Relaxed structures from a DFT study of Si on C's site near the interface of SiO2 on 4H-SiC(11-20)

They can include metastable forms and reference structures, such as a clean host or a free molecule. Learned potentials proposed many of the starting structures, and made any amorphous part.

A periodic cell (C159H8O114Si213, charge -1, net moment 1 μB), relaxed in HSE06:
494
Lattice="10.6618 10.0772 0 -10.6618 10.0772 0 0.455 0.5969 26.1351" pbc="T T T"
C 7.989 12.227 0.236
C -2.54 12.17 0.548
C -4.234 9.518 0.618
Si -7.862 10.217 0.611
C -7.83 12.145 0.588
C 2.867 12.12 0.582
C -6.12 7.075 0.66
C 4.59 7.059 0.705
Si -4.326 7.626 0.676
C -9.562 9.486 0.73
Si 2.872 10.204 0.66
Si -2.526 10.271 0.732
Si 6.288 12.841 0.717
Si 4.556 15.264 0.718
C -0.601 17.211 0.694
Si 1.029 2.641 0.756
C 0.943 4.536 0.778
C -4.342 4.622 0.8
Si 4.598 5.171 0.766
Si -0.744 5.335 0.8
C -0.583 7.209 0.751
Si 6.39 7.608 0.772
C 1.133 9.494 0.766
Si 1.06 12.666 0.765
Si -4.322 12.76 0.791
C 0.96 14.553 0.785
Si -0.715 15.362 0.792
Si 1.209 7.651 0.908
C -4.32 14.615 0.857
Si 1.165 17.72 0.873
C 6.649 9.418 1.09
Si 8.63 9.693 1.948
Si -1.684 2.611 2.054
Si 0.162 0.168 2.198
C 0.129 2.057 2.236
C -3.384 7.094 2.222
Si -6.957 7.699 2.248
Si -1.603 7.752 2.237
C -6.995 9.6 2.195
C -1.627 9.637 2.241
C 3.725 9.596 2.244
Si -5.217 10.206 2.168
Si 0.155 10.218 2.235
Si -6.966 12.722 2.197
Si 3.73 12.715 2.191
Si -1.62 12.767 2.154
C 3.691 14.607 2.243
Si -1.631 17.639 2.241
C 3.688 4.528 2.266
C -1.649 4.558 2.253
Si 1.917 5.145 2.3
Si -3.412 5.204 2.301
C 7.244 6.956 2.309
Si 3.746 7.694 2.286
Si 5.53 10.194 2.314
C -5.201 12.086 2.278
C 0.145 12.096 2.262
C 5.506 12.104 2.264
C -1.615 14.646 2.295
Si 1.916 15.208 2.295
C 2.004 7.013 2.395
Si -3.417 15.206 2.361
C 1.974 17.082 2.365
C -4.301 9.594 3.728
C -7.875 12.114 3.746
C -2.522 12.132 3.734
C 2.812 12.111 3.748
Si 1.001 2.663 3.781
C 1.014 4.543 3.824
C -4.319 4.572 3.815
Si -0.761 5.171 3.794
Si 4.58 5.17 3.808
C -6.054 7.087 3.773
C -0.745 7.083 3.783
C 4.614 7.068 3.817
Si -4.282 7.712 3.765
Si 1.041 7.691 3.835
Si 6.384 7.702 3.824
C -9.626 9.586 3.778
C 1.04 9.582 3.781
Si -7.867 10.221 3.753
Si -2.527 10.245 3.766
Si 2.818 10.217 3.777
C 8.114 12.187 3.754
Si -4.313 12.715 3.806
Si 1.03 12.725 3.797
Si 6.349 12.762 3.8
C 1.031 14.602 3.829
Si -0.737 15.24 3.833
Si 4.576 15.266 3.781
C -0.731 17.129 3.816
Si 1.032 17.777 3.821
C 6.28 9.59 3.925
Si 8.021 10.298 3.944
C -4.32 14.588 3.86
C 0.121 2.043 5.322
Si -1.649 2.693 5.296
C 3.682 4.549 5.337
C -1.642 4.575 5.34
Si -3.419 5.196 5.335
Si 1.908 5.182 5.346
C -3.408 7.09 5.314
Si -6.964 7.708 5.307
Si -1.635 7.709 5.316
Si 3.695 7.704 5.335
C -6.967 9.594 5.299
C -1.644 9.6 5.307
C 3.655 9.592 5.35
Si -10.537 10.226 5.306
Si -5.197 10.218 5.291
Si 0.137 10.221 5.317
C -5.204 12.103 5.334
C 0.134 12.111 5.331
C 5.454 12.126 5.341
Si -6.983 12.736 5.297
Si -1.642 12.74 5.301
Si 3.685 12.746 5.303
C 3.689 14.637 5.322
Si 1.917 15.263 5.343
C 1.924 17.157 5.35
Si -1.637 17.788 5.329
C 1.919 7.076 5.367
C 7.26 7.071 5.356
C 9.014 9.599 5.377
Si 5.419 10.228 5.393
C -1.641 14.622 5.352
Si -3.416 15.254 5.36
C -6.075 7.086 6.843
Si -4.301 7.711 6.844
C -4.307 9.597 6.838
Si -7.865 10.227 6.836
Si -2.534 10.229 6.844
C -7.872 12.121 6.84
C -2.537 12.121 6.846
C 2.789 12.125 6.846
C 8.123 12.13 6.848
Si 1.012 2.667 6.858
C -4.307 4.565 6.871
C 1.02 4.557 6.88
Si -0.751 5.199 6.864
Si 4.578 5.187 6.866
C -0.748 7.092 6.861
C 4.586 7.082 6.866
Si 1.026 7.711 6.879
Si 6.36 7.712 6.874
C -9.642 9.602 6.856
C 1.006 9.599 6.871
C 6.345 9.601 6.906
Si 2.776 10.23 6.866
Si 8.124 10.233 6.889
Si -4.316 12.741 6.863
Si 1.016 12.748 6.867
Si 6.347 12.752 6.866
C -4.311 14.63 6.887
C 1.023 14.635 6.877
Si -0.75 15.269 6.871
Si 4.58 15.27 6.853
C -0.744 17.164 6.869
Si 1.029 17.791 6.867
C 0.123 2.052 8.408
Si -1.651 2.678 8.387
C -1.641 4.567 8.396
C 3.687 4.559 8.402
Si -3.415 5.198 8.396
Si 1.914 5.192 8.408
C -3.41 7.091 8.383
C 1.919 7.089 8.41
C 7.253 7.087 8.405
Si -6.966 7.712 8.372
Si -1.638 7.717 8.389
Si 3.693 7.712 8.389
C -6.978 9.6 8.378
C -1.653 9.605 8.389
C 3.677 9.602 8.402
C 9.015 9.604 8.417
Si -5.203 10.231 8.376
Si 0.119 10.236 8.399
Si 5.454 10.235 8.418
C -5.207 12.124 8.401
C 0.121 12.13 8.411
C 5.454 12.131 8.409
Si -6.985 12.747 8.376
Si -1.653 12.753 8.388
Si 3.678 12.752 8.38
C -1.642 14.64 8.401
C 3.69 14.64 8.391
Si -3.417 15.271 8.408
Si 1.916 15.273 8.403
C 1.921 17.168 8.401
Si -1.636 17.793 8.398
Si 0.128 20.313 8.394
Si 1.01 2.679 9.95
C -4.302 4.569 9.935
C 1.027 4.567 9.948
Si -0.746 5.2 9.921
Si 4.582 5.194 9.932
C -6.069 7.089 9.897
C -0.739 7.095 9.923
C 4.591 7.088 9.912
Si -4.296 7.719 9.911
Si 1.031 7.721 9.936
Si 6.366 7.718 9.929
C -9.649 9.613 9.936
C -4.319 9.608 9.918
C 1.007 9.613 9.94
C 6.343 9.608 9.949
Si -7.873 10.233 9.913
Si -2.545 10.238 9.918
Si 2.784 10.234 9.929
Si 8.12 10.239 9.937
C -7.878 12.125 9.906
C -2.548 12.133 9.928
C 2.782 12.127 9.909
C 8.116 12.134 9.929
Si -4.323 12.754 9.94
Si 6.341 12.758 9.942
C -4.305 14.642 9.945
C 1.027 14.645 9.944
Si -0.746 15.276 9.925
Si 4.584 15.273 9.92
C -0.737 17.17 9.93
Si 1.033 17.798 9.929
Si 1.009 12.758 9.951
C -3.379 7.1 11.439
Si -6.957 7.708 11.421
Si 3.703 7.707 11.434
Si -5.223 10.246 11.448
Si -6.999 12.751 11.434
Si 3.663 12.753 11.433
C 0.107 2.075 11.514
Si -1.663 2.686 11.46
C -1.628 4.574 11.454
C 3.694 4.556 11.467
Si -3.404 5.203 11.46
Si 1.928 5.204 11.479
C 1.929 7.098 11.466
C 7.281 7.098 11.453
Si -1.611 7.731 11.454
C -6.985 9.598 11.451
C -1.658 9.617 11.453
C 3.674 9.598 11.466
C 9.006 9.616 11.468
Si 5.438 10.248 11.469
Si 0.115 10.253 11.474
C -5.223 12.138 11.482
C 5.439 12.14 11.486
C 0.105 12.152 11.512
Si -1.664 12.763 11.461
C 3.694 14.635 11.454
C -1.631 14.65 11.457
Si -3.407 15.279 11.469
Si 1.929 15.282 11.471
C 1.931 17.176 11.456
Si -1.611 17.807 11.462
Si 0.118 20.33 11.474
C -6.007 7.034 12.888
C 4.649 7.034 12.904
Si -4.276 7.74 12.944
C -7.933 12.11 12.913
C 2.728 12.11 12.911
C -4.284 4.571 13.013
Si -0.712 5.231 12.962
Si 4.595 5.156 13.008
C -0.707 7.113 12.997
Si 1.073 7.743 13.011
Si 6.382 7.739 12.957
C -4.359 9.63 12.979
C 0.995 9.619 13.009
C 6.302 9.63 12.998
Si -7.898 10.23 12.98
Si -2.582 10.226 12.98
Si 2.76 10.232 12.99
Si 8.081 10.226 12.992
C -2.584 12.123 12.993
C 8.078 12.123 12.99
Si -4.337 12.763 13.034
Si 6.326 12.765 13.035
C -4.287 14.645 13.022
C 1.078 14.697 13.042
Si 4.598 15.236 12.988
Si -0.713 15.307 12.964
C -0.705 17.188 13.003
Si 1.075 17.82 13.002
C 0.998 19.696 13.008
Si 1.011 2.721 13.063
C 1.079 4.62 13.052
Si 1.011 12.8 13.058
Si -1.691 2.736 14.429
Si -6.797 7.686 14.382
Si 3.857 7.688 14.396
Si -7.098 12.675 14.432
Si 3.564 12.678 14.426
Si -1.689 12.812 14.435
C -1.627 4.616 14.467
Si -3.377 5.309 14.484
C -3.399 7.169 14.494
C 2.074 7.212 14.535
C 7.261 7.164 14.503
Si -1.641 7.705 14.515
C -6.946 9.527 14.47
C 3.71 9.531 14.486
C -1.677 9.56 14.46
C 8.986 9.558 14.471
Si 0.03 10.222 14.504
Si 10.695 10.217 14.508
C -1.627 14.691 14.472
Si -3.379 15.381 14.495
C 2.083 17.286 14.514
Si -1.64 17.78 14.522
C 0.051 2.039 14.594
C 3.721 4.499 14.593
Si 1.99 5.33 14.597
Si -5.221 10.229 14.56
Si 5.439 10.231 14.577
C -5.312 12.124 14.56
C 0.055 12.119 14.587
C 5.351 12.128 14.564
C 3.721 14.581 14.562
Si 1.992 15.408 14.58
H -2.171 9.935 15.363
H 8.497 9.931 15.377
H -7.79 12.164 15.632
H 2.871 12.178 15.628
O -5.897 7.282 15.721
O 4.757 7.277 15.731
O -4.233 5.02 15.843
O 0.956 5.065 15.822
O -0.962 6.93 15.839
O -7.605 9.487 15.774
O -4.463 9.486 15.814
O 3.054 9.49 15.792
O 6.194 9.479 15.829
O 0.963 15.143 15.809
O -0.961 17.004 15.845
Si -0.649 5.323 15.9
O 0.557 9.473 15.855
O 8.432 12.433 15.945
O -5.188 12.77 15.858
O 5.46 12.789 15.856
O -4.232 15.088 15.856
Si -0.642 15.398 15.899
Si 1.792 18.486 15.936
O 0.564 19.536 15.854
O 0.311 2.441 15.985
Si -4.365 7.843 15.96
Si 6.29 7.835 15.964
Si 1.782 8.421 15.957
O -2.208 12.427 15.959
O 0.331 12.519 15.974
Si -5.672 14.357 15.989
Si 4.98 14.381 15.956
Si -1.007 2.827 16.927
Si -0.976 12.9 16.929
O -1.074 4.444 17.202
O -1.055 14.517 17.204
O 1.701 17.674 17.315
O 4.376 4.603 17.433
O 6.927 7.523 17.423
O -3.721 7.554 17.425
O 1.669 7.651 17.359
O 4.322 14.745 17.368
O -1.05 2.102 18.329
O -0.978 12.178 18.335
Si -3.497 8.217 18.9
Si 7.165 8.174 18.898
O 8.615 8.91 18.931
Si 4.558 14.407 18.92
Si 1.763 17.915 18.906
Si 1.725 7.874 18.954
O -2.049 8.957 18.966
Si -6.108 14.398 19.006
O -4.804 9.153 19.128
O -7.323 8.09 19.175
O 3.302 8.105 19.238
O 5.857 9.101 19.152
O 4.006 12.934 19.19
O 6.143 14.452 19.221
O 0.659 19.06 19.232
O 0.629 9.014 19.323
O -6.577 12.907 19.32
O -4.561 14.523 19.424
O -6.991 10.473 19.648
O 3.723 10.494 19.622
Si -6.251 9.084 19.845
O 3.759 15.433 19.848
O 1.43 16.618 19.82
Si -1.377 2.148 19.906
O 3.665 5.338 19.858
O 1.372 6.574 19.855
Si 4.412 9.085 19.872
Si -1.346 12.271 19.902
Si -0.786 19.317 19.921
Si -0.821 9.297 19.993
O 7.206 7.128 20.112
O -3.471 7.188 20.13
O -2.886 12.652 20.127
Si 3.291 11.904 20.175
O 1.702 12.149 20.183
O 7.739 12.595 20.184
O 1.753 2.106 20.263
Si -7.332 11.879 20.278
O 9.692 10.763 20.408
O -0.996 10.82 20.467
Si 6.866 13.899 20.562
O -0.499 3.236 20.7
O -0.479 13.36 20.712
Si -3.771 13.874 20.682
Si 2.432 5.777 20.795
Si 2.493 15.83 20.765
O -2.89 4.969 21.219
Si 0.976 3.059 21.308
Si 1.005 13.117 21.28
O -0.788 18.446 21.274
O 1.681 4.504 21.419
O -0.882 8.493 21.382
O -6.06 8.696 21.398
O 4.588 8.717 21.434
O 1.765 14.534 21.373
O -2.905 15.042 21.368
Si -3.451 6.439 21.559
O 5.684 13.653 21.628
Si -3.48 16.532 21.577
O 3.692 12.027 21.73
O -6.896 11.907 21.827
O -4.805 13.368 21.789
O 3.029 6.669 22.009
O 3.063 16.72 21.991
O 5.661 6.426 22.133
O -4.955 6.444 22.155
Si -6.225 7.417 22.373
Si 4.414 7.423 22.393
O 6.096 11.284 22.399
Si 5.019 12.481 22.499
O -2.49 7.064 22.687
O 8.242 9.835 22.716
Si -5.608 12.318 22.693
O 1.023 12.415 22.746
O -2.585 17.29 22.68
Si -1.562 18.541 22.687
O 1.001 2.383 22.784
Si -1.616 8.409 22.812
O -4.707 11.033 22.996
O -2.619 9.619 23.143
Si 7.428 11.099 23.283
O 8.348 12.443 23.393
O -6.247 7.914 23.901
O 4.433 7.904 23.928
Si -3.426 10.763 23.947
O -0.495 18.386 23.895
O -0.499 4.021 24.043
O -0.482 8.306 23.967
O -2.542 12.12 23.968
O 4.609 12.961 23.977
O -6.071 12.988 24.07
O -0.583 13.841 24.07
Si 0.904 3.237 24.154
Si 0.894 13.195 24.159
O 2.303 4.056 24.335
O -3.067 4.732 24.313
O 2.285 14.039 24.334
Si -1.971 3.501 24.535
O -3.058 14.638 24.465
O 6.843 10.977 24.765
Si -1.981 13.4 24.788
Si 3.682 3.669 25.15
Si 3.707 13.696 25.109
O 9.057 10.021 25.345
Si 4.024 8.335 25.422
Si -6.697 8.354 25.378
Si -0.32 8.973 25.426
O -4.145 10.47 25.395
Si -0.404 19.035 25.387
Si -2.914 5.845 25.503
O -3.226 7.459 25.465
O -6.757 9.99 25.476
O 3.995 9.975 25.534
O 4.322 15.152 25.529
O 0.773 2.508 25.593
O 4.356 5.091 25.571
O 7.488 7.388 25.561
O 1.014 9.936 25.559
O -1.478 10.099 25.553
O 0.799 12.5 25.623
Si -2.888 15.843 25.572
O 0.897 20.035 25.568
O -1.317 5.683 25.714
O 2.526 7.746 25.729
O -1.285 15.623 25.726
O 2.481 17.818 25.687
H -4.629 12.906 25.762
H 5.841 13.046 25.771
H 1.923 5.546 26.049
Si 7.925 11.002 25.993
H 1.937 15.562 26.053
